Relaxed structures: Pm-3m SrTl(100) on R-3m ScAlCO(11-20)

7 cells of SrTl(100) on 2 of ScAlCO(11-20), with [011] along [1-100]; the film is strained by +2.3% and −2.6% in the plane and +0.3% along its normal. The learned potential PET-MAD placed the film on the substrate, for up to three pairs of terminations. DFT then relaxed up to 6 Å on each side of the interface, with the rest of the substrate held and the rest of the film rigid, and the same atoms of each slab alone.

The interface (56 Al, 56 C, 56 O, 56 Sc, 21 Sr and 21 Tl atoms), relaxed in r2SCAN+rVV10:
266
Lattice="5.6612 0 0 -1.887 20.0325 0 0 0 48" pbc="T T F"
Sc 0.157 0.819 6.782
O 2.247 0.868 6.826
Sc 2.044 10.835 6.782
O 4.134 10.884 6.826
C 0.183 2.835 6.863
C 2.07 12.852 6.863
Al 2.036 2.645 7.081
Al 3.924 12.661 7.081
Sc 0.821 4.964 8.348
O 2.752 8.994 8.335
Sc 2.708 14.981 8.348
O -1.023 19.01 8.335
Al 4.651 2.783 8.395
C 4.834 6.571 8.418
Al 0.877 12.799 8.395
C 1.06 16.587 8.418
O 4.593 0.892 8.469
C 2.852 3.581 8.476
Sc 4.677 9.795 8.453
O 0.819 10.908 8.469
C -0.923 13.597 8.476
Sc 0.903 19.811 8.453
Al 3.069 7.251 8.601
Al -0.705 17.267 8.601
O 1.855 0.945 9.971
Al 1.86 2.811 10.022
C -0.004 3.591 9.998
Sc 3.768 4.997 9.963
C 1.907 6.472 9.989
Sc 1.863 9.916 10.023
O 3.743 10.961 9.971
Al 3.748 12.827 10.022
C 1.883 13.608 9.998
Sc -0.006 15.013 9.963
C 3.794 16.488 9.989
Sc 3.75 19.933 10.023
Al 0.024 7.18 10.06
Al 1.911 17.197 10.06
O 0.004 9.002 10.175
O 1.891 19.018 10.175
O 4.764 1.014 11.65
Al 4.721 2.849 11.645
C 2.822 3.497 11.65
O 0.99 11.031 11.65
Al 0.947 12.865 11.645
C -0.952 13.514 11.65
Sc 2.838 0.103 11.667
Sc 0.933 5 11.668
C 4.732 6.425 11.683
Al 2.868 7.168 11.669
O 2.862 9.003 11.673
Sc -0.936 10.119 11.667
Sc 2.82 15.016 11.668
C 0.958 16.442 11.683
Al -0.907 17.184 11.669
O -0.912 19.019 11.673
Sc 0 0 13.286
O 1.887 1 13.286
Al 1.887 2.832 13.286
C 0 3.545 13.286
Sc 3.774 5.008 13.286
C 1.887 6.471 13.286
Al 0 7.184 13.286
O 0 9.016 13.286
Sc 1.887 10.016 13.286
O 3.774 11.016 13.286
Al 3.774 12.848 13.286
C 1.887 13.562 13.286
Sc 0 15.024 13.286
C 3.774 16.487 13.286
Al 1.887 17.2 13.286
O 1.887 19.032 13.286
Sc 2.831 0 14.92
O 4.718 1 14.92
Al 4.718 2.832 14.92
C 2.831 3.545 14.92
Sc 0.944 5.008 14.92
C 4.718 6.471 14.92
Al 2.831 7.184 14.92
O 2.831 9.016 14.92
Sc -0.944 10.016 14.92
O 0.944 11.016 14.92
Al 0.943 12.848 14.92
C -0.944 13.562 14.92
Sc 2.831 15.024 14.92
C 0.943 16.487 14.92
Al -0.944 17.2 14.92
O -0.944 19.032 14.92
Sc 0 0 16.555
O 1.887 1 16.555
Al 1.887 2.832 16.555
C 0 3.545 16.555
Sc 3.774 5.008 16.555
C 1.887 6.471 16.555
Al 0 7.184 16.555
O 0 9.016 16.555
Sc 1.887 10.016 16.555
O 3.774 11.016 16.555
Al 3.774 12.848 16.555
C 1.887 13.562 16.555
Sc 0 15.024 16.555
C 3.774 16.487 16.555
Al 1.887 17.2 16.555
O 1.887 19.032 16.555
Sc 2.831 0 18.189
O 4.718 1 18.189
Al 4.718 2.832 18.189
C 2.831 3.545 18.189
Sc 0.944 5.008 18.189
C 4.718 6.471 18.189
Al 2.831 7.184 18.189
O 2.831 9.016 18.189
Sc -0.944 10.016 18.189
O 0.944 11.016 18.189
Al 0.943 12.848 18.189
C -0.944 13.562 18.189
Sc 2.831 15.024 18.189
C 0.943 16.487 18.189
Al -0.944 17.2 18.189
O -0.944 19.032 18.189
Sc 0 0 19.823
O 1.887 1 19.823
Al 1.887 2.832 19.823
C 0 3.545 19.823
Sc 3.774 5.008 19.823
C 1.887 6.471 19.823
Al 0 7.184 19.823
O 0 9.016 19.823
Sc 1.887 10.016 19.823
O 3.774 11.016 19.823
Al 3.774 12.848 19.823
C 1.887 13.562 19.823
Sc 0 15.024 19.823
C 3.774 16.487 19.823
Al 1.887 17.2 19.823
O 1.887 19.032 19.823
Sc 2.831 0 21.457
O 4.718 1 21.457
Al 4.718 2.832 21.457
C 2.831 3.545 21.457
Sc 0.944 5.008 21.457
C 4.718 6.471 21.457
Al 2.831 7.184 21.457
O 2.831 9.016 21.457
Sc -0.944 10.016 21.457
O 0.944 11.016 21.457
Al 0.943 12.848 21.457
C -0.944 13.562 21.457
Sc 2.831 15.024 21.457
C 0.943 16.487 21.457
Al -0.944 17.2 21.457
O -0.944 19.032 21.457
Sc 0 0 23.091
O 1.887 1 23.091
Al 1.887 2.832 23.091
C 0 3.545 23.091
Sc 3.774 5.008 23.091
C 1.887 6.471 23.091
Al 0 7.184 23.091
O 0 9.016 23.091
Sc 1.887 10.016 23.091
O 3.774 11.016 23.091
Al 3.774 12.848 23.091
C 1.887 13.562 23.091
Sc 0 15.024 23.091
C 3.774 16.487 23.091
Al 1.887 17.2 23.091
O 1.887 19.032 23.091
Sc 2.82 0 24.694
O 4.697 1.007 24.675
Al 4.727 2.817 24.693
C 2.851 3.563 24.703
Sc 0.966 4.996 24.688
C 4.721 6.463 24.721
Al 2.832 7.216 24.715
O 0.941 11.017 24.736
Al 0.937 12.834 24.743
Sc 2.837 15.004 24.712
C 0.921 16.472 24.711
Al -0.964 17.227 24.702
O -0.952 19.049 24.72
O 2.834 9.046 24.757
Sc 4.709 10.047 24.753
C -0.955 13.555 24.762
O 1.925 1.021 26.311
Al 1.943 2.822 26.344
C 0.038 3.505 26.323
Sc 3.8 4.995 26.268
C 1.907 6.423 26.316
Al 0.047 7.164 26.316
O 0.037 8.989 26.347
Sc -0.017 15.036 26.316
C 3.739 16.447 26.301
Al 1.888 17.211 26.281
O 1.933 19.023 26.281
Sc -0.011 0.17 26.438
O 3.804 11.027 26.441
C 1.868 13.544 26.425
Sc 1.885 10.129 26.501
Al 3.78 12.851 26.464
O -0.937 19.086 27.848
O 4.533 1.045 27.934
Al 4.689 2.827 27.929
Sc 1.039 4.923 27.867
Al 2.846 7.175 27.931
O 2.833 8.981 27.939
Sc 2.847 15.07 27.945
Al -1.027 17.312 27.85
Sc 0.952 19.895 27.852
C 2.862 3.646 27.955
C 4.758 6.417 27.978
Sc 4.726 9.753 28.004
Al 0.814 12.855 28.028
C 0.895 16.578 27.956
O 0.755 11.038 28.063
C -0.969 13.757 28.09
Sc 3.738 4.983 29.41
Al 0.296 7.128 29.39
Al 1.975 17.465 29.37
Sc -0.148 15.33 29.49
C 3.717 16.588 29.523
C 2.005 6.305 29.559
O -0.259 8.776 29.653
O 1.446 19.161 29.666
Sr 1.276 10.344 30.517
Sr 4.049 12.808 30.727
Sr 4.122 1.237 30.765
Sr -0.642 18.499 31.007
Sr 1.119 4.192 31.217
Sr 3.617 7.732 31.333
Sr 2.475 15.703 31.788
Tl 4.009 4.668 32.879
Tl 1.22 1.264 32.986
Tl 4.314 10.414 33.032
Tl 1.332 12.821 33.015
Tl -0.415 15.551 33.082
Tl 0.957 7.135 33.204
Tl 1.985 18.713 33.292
Sr 3.976 1.586 35.074
Sr 1.427 10.063 35.079
Sr 1.193 4.315 35.186
Sr 4.389 12.988 35.24
Sr -0.872 18.564 35.182
Sr 4.03 7.212 35.277
Sr 1.868 15.79 35.42
Tl 1.077 1.485 37.308
Tl 4.042 4.346 37.308
Tl 1.346 7.208 37.308
Tl 4.312 10.07 37.308
Tl 1.616 12.932 37.308
Tl -1.08 15.793 37.308
Tl 1.885 18.655 37.308
Sr 3.909 1.482 39.264
Sr 1.213 4.344 39.264
Sr 4.178 7.206 39.264
Sr 1.482 10.068 39.264
Sr -1.214 12.929 39.264
Sr 1.752 15.791 39.264
Sr -0.944 18.653 39.264
Tl 1.082 1.478 41.227
Tl 4.047 4.34 41.227
Tl 1.351 7.202 41.227
Tl 4.317 10.063 41.227
Tl 1.621 12.925 41.227
Tl -1.075 15.787 41.227
Tl 1.89 18.649 41.227

The slab of R-3m ScAlCO(11-20) alone (56 Al, 56 C, 56 O and 56 Sc atoms), relaxed in r2SCAN+rVV10:
224
Lattice="5.6612 0 0 -1.887 20.0325 0 0 0 35.84" pbc="T T F"
Sc 0.157 0.819 6.52
Sc 2.044 10.835 6.52
O 2.247 0.868 6.564
C 0.183 2.835 6.6
O 4.134 10.884 6.564
C 2.07 12.852 6.6
Al 2.036 2.645 6.819
Al 3.924 12.661 6.819
Al 4.651 2.783 8.133
Sc 0.821 4.964 8.086
O 2.752 8.994 8.073
Al 0.877 12.799 8.133
Sc 2.708 14.981 8.086
O -1.023 19.01 8.073
O 4.593 0.892 8.206
C 2.852 3.581 8.214
C 4.834 6.571 8.156
Sc 4.677 9.795 8.191
O 0.819 10.908 8.206
C -0.923 13.597 8.214
C 1.06 16.587 8.156
Sc 0.903 19.811 8.191
Al 3.069 7.251 8.338
Al -0.705 17.267 8.338
O 1.855 0.945 9.709
C -0.004 3.591 9.735
Sc 3.768 4.997 9.7
C 1.907 6.472 9.727
O 3.743 10.961 9.709
C 1.883 13.608 9.735
Sc -0.006 15.013 9.7
C 3.794 16.488 9.727
Al 1.86 2.811 9.759
Al 0.024 7.18 9.798
Sc 1.863 9.916 9.76
Al 3.748 12.827 9.759
Al 1.911 17.197 9.798
Sc 3.75 19.933 9.76
O 0.004 9.002 9.913
O 1.891 19.018 9.913
Sc 2.838 0.103 11.405
O 4.764 1.014 11.388
Al 4.721 2.849 11.383
C 2.822 3.497 11.387
Sc 0.933 5 11.406
C 4.732 6.425 11.421
Al 2.868 7.168 11.407
O 2.862 9.003 11.411
Sc -0.936 10.119 11.405
O 0.99 11.031 11.388
Al 0.947 12.865 11.383
C -0.952 13.514 11.387
Sc 2.82 15.016 11.406
C 0.958 16.442 11.421
Al -0.907 17.184 11.407
O -0.912 19.019 11.411
Sc 0 0 13.024
O 1.887 1 13.024
Al 1.887 2.832 13.024
C 0 3.545 13.024
Sc 3.774 5.008 13.024
C 1.887 6.471 13.024
Al 0 7.184 13.024
O 0 9.016 13.024
Sc 1.887 10.016 13.024
O 3.774 11.016 13.024
Al 3.774 12.848 13.024
C 1.887 13.562 13.024
Sc 0 15.024 13.024
C 3.774 16.487 13.024
Al 1.887 17.2 13.024
O 1.887 19.032 13.024
Sc 2.831 0 14.658
O 4.718 1 14.658
Al 4.718 2.832 14.658
C 2.831 3.545 14.658
Sc 0.944 5.008 14.658
C 4.718 6.471 14.658
Al 2.831 7.184 14.658
O 2.831 9.016 14.658
Sc -0.944 10.016 14.658
O 0.944 11.016 14.658
Al 0.943 12.848 14.658
C -0.944 13.562 14.658
Sc 2.831 15.024 14.658
C 0.943 16.487 14.658
Al -0.944 17.2 14.658
O -0.944 19.032 14.658
Sc 0 0 16.292
O 1.887 1 16.292
Al 1.887 2.832 16.292
C 0 3.545 16.292
Sc 3.774 5.008 16.292
C 1.887 6.471 16.292
Al 0 7.184 16.292
O 0 9.016 16.292
Sc 1.887 10.016 16.292
O 3.774 11.016 16.292
Al 3.774 12.848 16.292
C 1.887 13.562 16.292
Sc 0 15.024 16.292
C 3.774 16.487 16.292
Al 1.887 17.2 16.292
O 1.887 19.032 16.292
Sc 2.831 0 17.926
O 4.718 1 17.926
Al 4.718 2.832 17.926
C 2.831 3.545 17.926
Sc 0.944 5.008 17.926
C 4.718 6.471 17.926
Al 2.831 7.184 17.926
O 2.831 9.016 17.926
Sc -0.944 10.016 17.926
O 0.944 11.016 17.926
Al 0.943 12.848 17.926
C -0.944 13.562 17.926
Sc 2.831 15.024 17.926
C 0.943 16.487 17.926
Al -0.944 17.2 17.926
O -0.944 19.032 17.926
Sc 0 0 19.561
O 1.887 1 19.561
Al 1.887 2.832 19.561
C 0 3.545 19.561
Sc 3.774 5.008 19.561
C 1.887 6.471 19.561
Al 0 7.184 19.561
O 0 9.016 19.561
Sc 1.887 10.016 19.561
O 3.774 11.016 19.561
Al 3.774 12.848 19.561
C 1.887 13.562 19.561
Sc 0 15.024 19.561
C 3.774 16.487 19.561
Al 1.887 17.2 19.561
O 1.887 19.032 19.561
Sc 2.831 0 21.195
O 4.718 1 21.195
Al 4.718 2.832 21.195
C 2.831 3.545 21.195
Sc 0.944 5.008 21.195
C 4.718 6.471 21.195
Al 2.831 7.184 21.195
O 2.831 9.016 21.195
Sc -0.944 10.016 21.195
O 0.944 11.016 21.195
Al 0.943 12.848 21.195
C -0.944 13.562 21.195
Sc 2.831 15.024 21.195
C 0.943 16.487 21.195
Al -0.944 17.2 21.195
O -0.944 19.032 21.195
Sc 0 0 22.829
O 1.887 1 22.829
Al 1.887 2.832 22.829
C 0 3.545 22.829
Sc 3.774 5.008 22.829
C 1.887 6.471 22.829
Al 0 7.184 22.829
O 0 9.016 22.829
Sc 1.887 10.016 22.829
O 3.774 11.016 22.829
Al 3.774 12.848 22.829
C 1.887 13.562 22.829
Sc 0 15.024 22.829
C 3.774 16.487 22.829
Al 1.887 17.2 22.829
O 1.887 19.032 22.829
O 4.711 0.995 24.433
Al 4.713 2.806 24.43
Sc 0.958 5.008 24.424
Al 2.821 7.211 24.444
O 2.838 9.016 24.433
O 0.937 11.011 24.433
Al 0.939 12.822 24.43
Sc 2.845 15.025 24.424
Al -0.953 17.227 24.444
O -0.936 19.032 24.433
Sc 2.834 0.007 24.501
C 2.835 3.562 24.46
C 4.707 6.459 24.463
Sc -0.941 10.023 24.501
C -0.939 13.578 24.46
C 0.933 16.475 24.463
Sc 3.763 5.067 26.032
Sc -0.011 15.084 26.032
O 1.893 1.025 26.063
Al 1.882 2.815 26.097
C 0.012 3.558 26.087
C 1.882 6.436 26.067
Al 0.006 7.177 26.068
O 0.006 8.971 26.103
O 3.78 11.041 26.063
Al 3.77 12.832 26.097
C 1.899 13.574 26.087
C 3.769 16.453 26.067
Al 1.893 17.193 26.068
O 1.893 18.987 26.103
Sc 1.932 10.002 26.194
Sc -1.842 20.018 26.194
Al 4.477 2.728 27.372
Al 0.703 12.744 27.372
O 4.618 1.032 27.545
O 2.97 8.973 27.543
O 0.844 11.048 27.546
O -0.804 18.989 27.543
Sc 0.971 5.024 27.62
Sc 2.858 15.04 27.62
C 2.82 3.632 27.737
Al 2.847 7.229 27.731
C -0.954 13.649 27.737
Al -0.927 17.245 27.731
C 4.713 6.344 27.779
Sc -0.868 9.905 27.815
C 0.939 16.36 27.779
Sc 1.019 19.921 27.814
Al 0.243 7.295 29.099
Al 2.13 17.311 29.099
Sc 3.508 5.065 29.237
C 1.884 6.318 29.228
Sc -0.266 15.081 29.237
C 3.771 16.334 29.229
O -0.235 8.915 29.302
O 1.653 18.932 29.302
